Relaxed surfaces of WS8Ag2K8 (C2)

Miller indices refer to the conventional cell with roughly a = 13.0 Å, b = 8.7 Å, c = 11.2 Å, beta = 103.8°. A slab's termination, or an adsorbate's site, needn't be the most stable one. Unless it was free, the lattice is the bulk crystal's, which may come from another functional.

A (110) slab (4 Ag, 16 K, 16 S and 2 W atoms), relaxed in r2SCAN with the first 17 atoms held:
38
Lattice="7.8159 0 0 -2.2204 10.9885 0 0 0 30.0583" pbc="T T F"
S 7.167 1.522 12.492
K -1.842 9.486 12.777
S -0.81 6.462 13.057
K 2.096 5.361 13.329
K 4.436 0.348 13.625
Ag 1.189 2.073 13.83
K 5.987 3.77 14.402
S 3.869 7.449 14.939
S 3.009 2.817 15.119
S 4.542 10.808 15.852
K -0.954 7.054 16.179
W 3.483 8.982 16.465
S 1.332 9.405 16.589
K 0.837 1.931 17.29
K 3.369 5.238 17.298
K 4.516 1.475 17.559
S 6.347 4.194 17.562
S 1.426 8.573 7.518
S 3.346 1.133 8.051
W 0.918 10.138 8.947
K 4.163 7.809 8.964
S -1.158 9.846 9.637
K 5.23 2.463 10.27
K 1.472 2.361 10.369
S 3.355 5.076 10.421
K 0.673 6.868 10.372
S 2.279 9.958 10.686
Ag 5.195 5.812 11.707
S 4.27 8.264 18.381
Ag 0.316 4.946 18.872
S 2.284 0.387 19.646
K 1.366 8.51 19.819
S 2.15 5.502 20.175
K 5.125 4.458 20.591
Ag 4.225 1.017 20.811
K 5.249 10.348 20.763
K 1.259 2.794 21.553
S 6.166 1.842 21.759

A (10-1) slab (6 Ag, 24 K, 24 S and 3 W atoms), relaxed in r2SCAN:
57
Lattice="8.6947 0 0 0 15.0005 0 0 0 28.6296" pbc="T T F"
K 7.251 12.896 7.663
S 2.535 4.023 8.205
S 4.318 13.237 8.217
K 2.468 0.617 8.447
K 4.7 10.236 8.408
S 5.598 5.967 8.463
Ag 6.93 7.89 8.905
S 8.072 9.911 8.857
W 4.115 4.707 9.557
K 1.876 11.954 9.604
K 8.254 4.314 9.696
S 8.656 14.281 10.186
S 5.193 2.965 10.369
K 5.547 14.742 10.554
K 1.24 8.432 11.037
S 3.218 5.766 11.24
Ag 8.547 1.306 11.345
S 3.751 10.21 11.427
K 6.787 11.113 11.354
Ag 3.922 12.305 12.465
K 2.863 2.447 12.553
S 8.505 3.275 12.616
S 6.717 8.126 12.702
K 5.904 5.021 13.064
K 1.019 13.71 13.254
S 4.162 14.457 13.408
S 0.549 10.528 13.496
K 6.523 1.436 14.315
K 3.809 8.936 14.315
W 7.966 8.936 14.315
S 0.549 7.344 15.134
S 4.162 3.416 15.222
K 1.019 4.162 15.375
K 5.904 12.851 15.566
S 6.717 9.747 15.927
S 8.505 14.597 16.013
K 2.863 0.425 16.076
Ag 3.922 5.567 16.164
S 3.751 7.662 17.203
Ag 8.547 1.566 17.284
K 6.787 6.76 17.276
S 3.218 12.107 17.39
K 1.24 9.441 17.593
K 5.547 3.13 18.076
S 5.193 14.907 18.261
S 8.656 3.592 18.444
K 8.254 13.558 18.933
K 1.876 5.918 19.026
W 4.115 13.166 19.073
Ag 6.93 9.982 19.724
S 8.072 7.962 19.772
K 2.468 2.255 20.183
K 4.7 7.636 20.221
S 5.598 11.906 20.167
S 4.318 4.635 20.413
S 2.535 13.849 20.424
K 7.251 4.976 20.966

A (110) slab (4 Ag, 16 K, 16 S and 2 W atoms), relaxed in r2SCAN with the first 17 atoms held:
38
Lattice="7.8159 0 0 -2.2204 10.9885 0 0 0 30.7155" pbc="T T F"
K 2.693 3.886 12.578
K 5.226 7.192 12.586
K 6.373 3.43 12.847
S 0.387 6.148 12.85
S -1.717 10.233 13.69
Ag 2.168 6.884 14.195
S 4.187 2.499 14.939
K 2.995 10.463 15.225
S 4.026 7.439 15.504
K -0.884 6.338 15.776
K 1.456 1.326 16.073
Ag 6.025 3.05 16.278
K 3.007 4.747 16.85
S 0.889 8.426 17.387
S 0.029 3.794 17.566
S 3.783 0.796 18.3
K 3.882 8.032 18.627
S 1.181 3.583 8.024
K 2.214 0.879 8.613
K 6.286 2.584 8.919
Ag 3.095 4.213 9.197
K -0.079 5.908 9.679
S -1.481 9.431 10.186
S 4.932 4.803 10.53
S 0.779 1.839 11.209
S 5.551 0.07 11.487
W 5.518 10.869 11.662
K 0.949 9.113 12.208
S -1.733 10.527 18.819
W 0.411 9.991 18.865
K 0.234 6.122 19.644
K 6.215 2.149 19.763
S 3.285 5.413 20.048
K 1.788 2.72 20.175
S 1.006 9.266 20.825
Ag 5.286 4.895 21.153
S -0.453 4.125 21.93
K 1.966 5.712 22.816

A (010) slab (6 Ag, 24 K, 24 S and 3 W atoms), relaxed in r2SCAN with the first 19 atoms held:
57
Lattice="11.2106 0 0 3.0961 12.6163 0 0 0 27.9948" pbc="T T F"
K 2.559 2.25 12.127
K 11.748 10.366 12.127
K 7.935 3.49 12.622
K 6.371 9.126 12.622
S 9.631 0.805 12.727
S 4.676 11.812 12.727
S 5.261 2.152 13.874
Ag 4.893 4.473 13.909
S 9.59 5.81 13.891
K 1.548 6.308 13.894
S 4.717 6.806 13.891
Ag 9.414 8.143 13.909
S 9.046 10.464 13.874
W 0 0 14.025
K 7.563 0.23 15.195
K 6.744 12.386 15.195
S 0.84 1.597 15.277
S 13.467 11.019 15.277
K 7.153 6.308 15.867
K 10.059 3.931 8.128
S 3.211 5.614 8.122
S 11.096 7.003 8.122
K 4.248 8.686 8.128
K 4.859 2.726 8.275
K 9.448 9.89 8.275
S 2.999 0.651 9.434
W 1.548 6.308 9.392
S 11.308 11.966 9.434
Ag 7.883 1.661 9.503
Ag 6.423 10.955 9.503
S 7.421 3.984 9.567
S 6.885 8.633 9.567
K 0 0 10.045
S 12.022 4.679 10.662
S 2.284 7.938 10.662
K 5.238 6.065 10.822
K 9.068 6.551 10.822
K 5.605 0 11.506
K 10.179 4.101 16.566
K 4.128 8.516 16.566
K 4.734 2.761 17.047
S 3.087 5.421 17.004
S 11.22 7.196 17.004
K 9.573 9.855 17.047
K 0 0 18.214
S 3.139 0.325 18.224
S 7.385 4.273 18.203
S 6.921 8.343 18.203
S 11.168 12.292 18.224
Ag 7.835 1.989 18.268
W 1.548 6.308 18.313
Ag 6.472 10.627 18.268
S 11.828 4.763 19.545
K 5.203 6.115 19.454
K 9.104 6.501 19.454
S 2.479 7.854 19.545
K 5.605 0 19.993

A (11-2) slab (6 Ag, 24 K, 24 S and 3 W atoms), relaxed in r2SCAN with the first 19 atoms held:
57
Lattice="7.8159 0 0 3.7392 16.9302 0 0 0 29.0039" pbc="T T F"
K 5.215 2.976 12.427
K 9.352 8.609 12.459
S 3.783 6.282 12.949
K 5.987 12.697 13.481
K 11.185 15.929 13.785
S 7.167 9.882 14.363
S 8.389 6.157 14.529
Ag 9.005 11.308 14.611
S 3.009 12.795 14.67
W 2.724 5.826 14.82
S 6.347 15.595 14.809
Ag 4.388 0.196 14.905
S 6.246 1.599 15.134
S 3.11 3.718 15.303
K 4.436 10.214 15.96
K 1.336 1.241 16.21
K 6.103 4.556 16.298
S 3.483 7.088 16.449
K 8.652 14.158 16.577
K 5.929 2.792 7.921
S 0.402 0.422 8.013
K 5.499 14.423 8.232
K 3.149 7.252 8.957
K 8.243 10.259 9.097
S 4.287 4.471 9.667
Ag 6.193 5.824 9.8
S 8.007 7.291 9.967
W 7.425 0.15 10.053
S 5.268 0.542 10.064
S 3.357 10.07 10.233
Ag 5.174 11.537 10.216
S 7.067 12.936 10.311
S 3.773 15.027 10.723
K 1.536 4.681 11.208
S 0.587 1.517 11.454
K 9.875 12.549 11.647
K 6.811 15.893 11.735
K 5.728 8.539 11.942
K 8.367 8.391 16.943
K 4.378 14.194 17.349
K 5.017 1.515 18.097
S 2.994 11.52 18.502
K 2.596 4.569 18.579
S 5.949 9.512 18.723
S 9.862 15.66 18.949
Ag 0.19 0.064 19.215
S 2.061 1.477 19.329
S 5.581 4.434 19.352
Ag 7.382 5.921 19.509
W 4.78 11.094 19.715
S 9.244 7.269 19.782
S 6.067 12.879 19.853
K 4.398 7.269 20.403
K 7.209 15.844 20.451
K 8.715 10.178 20.578
K 7.684 2.914 20.977
S 4.162 10.375 21.68
